Relaxed structures: P21/c MoO2(010) on P21/c Pd7Se2(100)

2 cells of MoO2(010) on 1 of Pd7Se2(100), with [100] along [010]; the film is strained by −2.3% and −3.7% in the plane and +3.6% along its normal. The learned potential PET-MAD placed the film on the substrate, for up to three pairs of terminations. DFT then relaxed up to 6 Å on each side of the interface, with the rest of the substrate held and the rest of the film rigid, and the same atoms of each slab alone.

The interface (20 Mo, 40 O, 42 Pd and 12 Se atoms), relaxed in r2SCAN+rVV10:
114
Lattice="5.3641 0 0 0 9.4575 0 0 0 43.2" pbc="T T F"
Se 3.962 2.555 7.129
Se 4.097 7.275 7.125
Pd 2.525 0.628 7.44
Pd 0.163 5.342 7.433
Pd 1.851 3.119 8.324
Pd 0.836 7.839 8.324
Pd 2.709 5.78 8.546
Pd 5.34 1.052 8.551
Pd 4.52 3.672 9.236
Pd 3.527 8.398 9.228
Se 1.281 4.597 10.182
Se 1.401 9.323 10.18
Pd 3.18 1.563 10.314
Pd 4.865 6.296 10.316
Pd 0.58 2.255 11.315
Pd 2.103 6.987 11.314
Pd 3.207 4.181 11.67
Pd 4.839 8.909 11.669
Pd 2.249 0.121 12.593
Pd 0.433 4.85 12.593
Se 3.905 1.963 12.701
Se 4.141 6.692 12.701
Pd 1.84 2.704 13.822
Pd 0.842 7.433 13.822
Pd 0 0.716 14.224
Pd 2.682 5.444 14.224
Pd 4.522 3.455 14.627
Pd 3.524 8.184 14.627
Se 1.223 4.197 15.747
Se 1.459 8.925 15.747
Pd 3.115 1.31 15.855
Pd 4.931 6.039 15.855
Pd 0.531 1.958 16.829
Pd 2.151 6.687 16.829
Pd 3.213 3.844 17.176
Pd 4.833 8.573 17.176
Pd 2.23 9.246 18.122
Se 3.855 1.651 18.23
Pd 0.431 4.465 18.191
Se 4.19 6.347 18.227
Pd 0.905 7.096 19.346
Pd 1.846 2.331 19.495
Pd 5.275 0.38 19.726
Pd 2.736 5.072 19.733
Pd 4.5 3.014 20.22
Pd 3.566 7.74 20.174
Se 1.58 8.782 21.077
Pd 5.077 5.565 21.208
Se 1.421 3.872 21.37
Pd 3.297 0.951 21.929
Pd 0.524 1.538 22.144
Pd 5.218 7.996 22.46
Pd 2.125 6.292 22.558
Pd 3.415 3.836 22.724
O 2.434 0.051 23.71
O 5.016 4.662 23.834
O 3.849 7.192 23.806
O 1.155 2.4 23.991
Mo 1.416 4.284 24.616
Mo 2.804 1.66 24.746
Mo 0.114 6.355 24.682
Mo 4.08 9.069 24.659
O 3.076 3.495 25.615
O 0.407 8.199 25.553
O 4.546 1.259 25.669
O 1.815 5.966 25.661
O 0.528 3.646 26.224
O 3.182 8.348 26.171
O 1.782 1.123 26.307
O 4.434 5.866 26.266
Mo 4.182 4.023 27.142
Mo 1.487 8.731 27.132
Mo 0.132 1.969 27.205
Mo 2.792 6.676 27.183
O 5.266 0.134 28.107
O 2.581 4.865 28.116
O 3.838 2.372 28.204
O 1.145 7.092 28.197
O 5.161 4.728 28.678
O 2.483 9.45 28.667
O 1.241 2.493 28.776
O 3.925 7.227 28.755
Mo 1.472 4.324 29.643
Mo 4.154 9.053 29.643
Mo 2.829 1.646 29.711
Mo 0.147 6.375 29.711
O 4.466 1.216 30.742
O 3.039 3.458 30.658
O 1.784 5.945 30.742
O 0.357 8.187 30.658
O 0.452 3.596 31.165
O 3.134 8.325 31.165
O 1.713 1.098 31.277
O 4.395 5.826 31.277
Mo 4.17 4.014 32.139
Mo 1.488 8.743 32.139
Mo 0.102 1.946 32.2
Mo 2.784 6.675 32.2
O 5.25 0.135 33.199
O 2.568 4.864 33.199
O 3.836 2.368 33.265
O 1.154 7.097 33.265
O 5.122 4.702 33.788
O 2.44 9.431 33.788
O 1.15 2.442 33.877
O 3.832 7.17 33.877
Mo 1.504 4.26 34.613
Mo 4.186 8.988 34.613
Mo 2.851 1.701 34.687
Mo 0.169 6.43 34.687
O 2.644 3.267 35.782
O 5.326 7.996 35.782
O 3.664 0.667 36.056
O 0.982 5.396 36.056

The strained slab of P21/c MoO2(010) alone (20 Mo and 40 O atoms), relaxed in r2SCAN+rVV10:
60
Lattice="5.3641 0 0 0 9.4575 0 0 0 25.92" pbc="T T F"
O 3.532 0.751 6.588
O 0.85 5.48 6.588
O 1.328 2.55 7.077
O 4.011 7.279 7.076
Mo 1.444 4.267 7.878
Mo 4.127 8.995 7.878
Mo 2.74 1.687 8.038
Mo 0.058 6.416 8.039
O 3.123 3.474 8.761
O 0.441 8.203 8.761
O 4.488 1.255 8.908
O 1.806 5.984 8.908
O 0.506 3.625 9.441
O 3.188 8.354 9.441
O 1.71 1.056 9.473
O 4.392 5.785 9.473
Mo 4.197 3.997 10.446
Mo 1.515 8.726 10.446
Mo 0.105 1.941 10.471
Mo 2.787 6.67 10.471
O 5.263 0.121 11.367
O 2.581 4.85 11.367
O 3.834 2.346 11.486
O 1.152 7.075 11.486
O 5.17 4.706 11.94
O 2.488 9.435 11.94
O 1.246 2.478 12.01
O 3.928 7.207 12.009
Mo 1.466 4.3 12.928
Mo 4.148 9.029 12.928
Mo 2.823 1.622 12.997
Mo 0.141 6.351 12.997
O 3.033 3.434 13.943
O 0.351 8.163 13.943
O 4.459 1.192 14.027
O 1.777 5.921 14.027
O 0.446 3.572 14.45
O 3.128 8.301 14.45
O 1.706 1.073 14.562
O 4.389 5.802 14.562
Mo 4.163 3.99 15.425
Mo 1.481 8.719 15.425
Mo 0.096 1.922 15.485
Mo 2.778 6.65 15.485
O 5.244 0.111 16.484
O 2.562 4.84 16.484
O 3.83 2.344 16.55
O 1.148 7.073 16.55
O 5.115 4.678 17.073
O 2.433 9.407 17.073
O 1.144 2.417 17.162
O 3.826 7.146 17.162
Mo 1.498 4.236 17.898
Mo 4.18 8.964 17.898
Mo 2.845 1.677 17.972
Mo 0.163 6.406 17.972
O 2.638 3.243 19.067
O 5.32 7.972 19.067
O 3.657 0.643 19.341
O 0.975 5.372 19.341

The interface (20 Mo, 40 O, 42 Pd and 12 Se atoms), relaxed in r2SCAN+rVV10:
114
Lattice="5.3641 0 0 0 9.4575 0 0 0 43.2" pbc="T T F"
Se 4.525 1.097 7.095
Se 3.508 5.825 7.088
Pd 0.804 2.804 7.546
Pd 1.869 7.532 7.537
Pd 3.451 3.35 7.582
Pd 4.589 8.08 7.587
Pd 2.539 0.649 8.331
Pd 0.135 5.383 8.332
Pd 0.023 0.748 9.416
Pd 2.651 5.476 9.412
Pd 1.996 2.767 9.89
Pd 0.685 7.496 9.89
Pd 4.645 3.41 10.124
Pd 3.399 8.135 10.126
Se 1.245 4.524 11.263
Se 1.435 9.256 11.261
Pd 3.434 1.181 11.368
Pd 4.609 5.909 11.366
Pd 0.531 1.958 12.327
Pd 2.151 6.687 12.327
Pd 3.213 3.844 12.674
Pd 4.833 8.573 12.674
Pd 0.433 4.492 13.647
Pd 2.249 9.221 13.647
Se 3.905 1.605 13.756
Se 4.141 6.334 13.756
Pd 1.84 2.347 14.876
Pd 0.842 7.075 14.876
Pd 0 0.358 15.278
Pd 2.682 5.087 15.278
Pd 4.522 3.098 15.681
Pd 3.524 7.826 15.681
Se 1.223 3.839 16.801
Se 1.459 8.568 16.801
Pd 3.115 0.952 16.909
Pd 4.931 5.681 16.909
Pd 0.499 1.588 17.907
Pd 2.201 6.392 17.874
Pd 3.236 3.688 18.204
Pd 4.819 8.14 18.17
Se 3.767 1.555 19.241
Pd 0.503 4.128 19.245
Pd 2.287 8.982 19.184
Se 4.146 5.905 19.359
Pd 0.911 6.801 20.377
Pd 5.141 0.15 20.534
Pd 1.815 2.008 20.624
Pd 2.663 4.745 20.959
Pd 3.641 7.408 21.17
Pd 4.495 2.787 21.285
Se 1.785 8.89 21.634
Pd 5.057 5.464 22.416
Se 1.165 3.481 22.525
Pd 3.66 0.032 22.942
O 3.206 5.343 23.655
O 0.11 0.445 23.895
O 3.89 2.687 23.861
O 1.241 7.361 23.852
Mo 0.293 2.286 24.677
Mo 2.96 7.017 24.73
Mo 1.602 9.001 24.802
Mo 4.29 4.272 24.852
O 1.934 1.438 25.592
O 4.621 6.189 25.644
O 0.656 3.936 25.76
O 3.316 8.637 25.81
O 2.024 6.277 26.222
O 4.7 1.577 26.261
O 3.246 3.807 26.368
O 0.601 8.535 26.384
Mo 3.001 1.947 27.207
Mo 0.327 6.69 27.214
Mo 1.627 4.644 27.296
Mo 4.314 9.376 27.28
O 1.406 2.814 28.187
O 4.106 7.542 28.201
O 2.661 0.325 28.29
O 5.342 5.056 28.287
O 3.992 2.677 28.744
O 1.321 7.407 28.745
O 2.754 5.181 28.845
O 0.07 0.45 28.851
Mo 0.3 2.275 29.727
Mo 2.982 7.004 29.727
Mo 4.339 4.326 29.795
Mo 1.657 9.055 29.795
O 1.867 1.409 30.741
O 4.55 6.138 30.741
O 0.612 3.896 30.825
O 3.294 8.625 30.825
O 4.644 1.548 31.248
O 1.962 6.276 31.248
O 3.223 3.777 31.36
O 0.541 8.506 31.36
Mo 2.998 1.965 32.223
Mo 0.316 6.694 32.223
Mo 1.612 4.626 32.283
Mo 4.294 9.354 32.283
O 2.664 0.32 33.348
O 1.396 2.815 33.282
O 5.346 5.048 33.348
O 4.078 7.544 33.282
O 3.95 2.653 33.871
O 1.268 7.382 33.871
O 5.342 0.393 33.961
O 2.66 5.122 33.961
Mo 0.332 2.211 34.696
Mo 3.014 6.94 34.696
Mo 4.361 4.381 34.77
Mo 1.679 9.11 34.77
O 1.472 1.218 35.865
O 4.154 5.947 35.865
O 5.174 3.347 36.139
O 2.492 8.076 36.139

The interface (20 Mo, 40 O, 42 Pd and 12 Se atoms), relaxed in r2SCAN+rVV10:
114
Lattice="5.3641 0 0 0 9.4575 0 0 0 43.2" pbc="T T F"
Pd 3.382 4.112 7.04
Pd 4.662 8.841 7.047
Se 3.875 1.738 7.524
Se 4.167 6.464 7.522
Pd 2.077 0.107 7.738
Pd 0.602 4.836 7.734
Pd 1.878 2.635 8.867
Pd 0.803 7.362 8.869
Pd 5.337 0.693 9.338
Pd 2.706 5.422 9.333
Pd 4.533 3.337 9.575
Pd 3.51 8.064 9.576
Se 1.191 4.108 10.715
Se 1.489 8.836 10.716
Pd 3.129 1.241 10.881
Pd 4.913 5.97 10.881
Pd 0.564 1.916 11.861
Pd 2.117 6.646 11.861
Pd 3.213 3.844 12.153
Pd 4.833 8.573 12.153
Pd 0.433 4.492 13.126
Pd 2.249 9.221 13.126
Se 3.905 1.605 13.235
Se 4.141 6.334 13.235
Pd 1.84 2.347 14.355
Pd 0.842 7.075 14.355
Pd 0 0.358 14.757
Pd 2.682 5.087 14.757
Pd 4.522 3.098 15.16
Pd 3.524 7.826 15.16
Se 1.223 3.839 16.28
Se 1.459 8.568 16.28
Pd 3.115 0.952 16.388
Pd 4.931 5.681 16.388
Pd 0.531 1.6 17.362
Pd 2.151 6.329 17.362
Pd 3.235 3.54 17.649
Pd 4.82 8.284 17.659
Pd 0.426 4.154 18.71
Se 4.216 6.089 18.733
Pd 2.285 9.03 18.743
Se 3.886 1.429 18.806
Pd 0.99 6.854 19.805
Pd 1.89 2.09 20.032
Pd 5.311 0.078 20.199
Pd 2.794 4.767 20.18
Pd 3.52 7.465 20.673
Pd 4.612 2.734 20.815
Pd 5.036 5.339 21.631
Pd 2.392 0.104 21.801
Se 1.466 3.719 21.893
Se 0.299 7.896 22.018
Pd 2.014 6.076 22.751
Pd 4.773 0.803 22.855
O 4.769 4.147 23.843
O 2.231 8.878 23.801
O 3.739 6.646 23.912
O 1.011 1.771 23.976
Mo 1.176 3.687 24.675
Mo 3.929 8.447 24.705
Mo 5.254 5.711 24.786
Mo 2.551 1.011 24.869
O 2.903 2.884 25.55
O 0.222 7.616 25.585
O 1.626 5.341 25.729
O 4.303 0.626 25.796
O 0.302 3.013 26.254
O 2.975 7.753 26.252
O 1.556 0.503 26.391
O 4.246 5.248 26.372
Mo 3.963 3.403 27.198
Mo 1.28 8.106 27.212
Mo 5.261 1.354 27.285
Mo 2.582 6.065 27.252
O 2.361 4.244 28.17
O 5.052 8.974 28.188
O 3.608 1.762 28.268
O 0.929 6.47 28.264
O 4.941 4.103 28.741
O 2.262 8.83 28.741
O 1.026 1.883 28.841
O 3.703 6.609 28.827
Mo 1.251 3.706 29.713
Mo 3.933 8.435 29.713
Mo 2.608 1.028 29.781
Mo 5.29 5.757 29.781
O 2.818 2.84 30.728
O 0.136 7.569 30.728
O 4.245 0.598 30.812
O 1.563 5.327 30.812
O 0.231 2.978 31.234
O 2.913 7.707 31.234
O 1.492 0.479 31.347
O 4.174 5.208 31.347
Mo 3.949 3.396 32.209
Mo 1.267 8.125 32.209
Mo 5.245 1.328 32.269
Mo 2.563 6.056 32.269
O 3.615 1.75 33.335
O 2.347 4.246 33.269
O 0.933 6.479 33.335
O 5.029 8.974 33.269
O 0.929 1.823 33.947
O 4.901 4.084 33.857
O 3.611 6.552 33.947
O 2.219 8.813 33.857
Mo 1.283 3.642 34.683
Mo 3.965 8.37 34.683
Mo 2.63 1.083 34.757
Mo 5.312 5.812 34.757
O 2.423 2.649 35.852
O 5.105 7.378 35.852
O 3.443 0.049 36.126
O 0.761 4.778 36.126
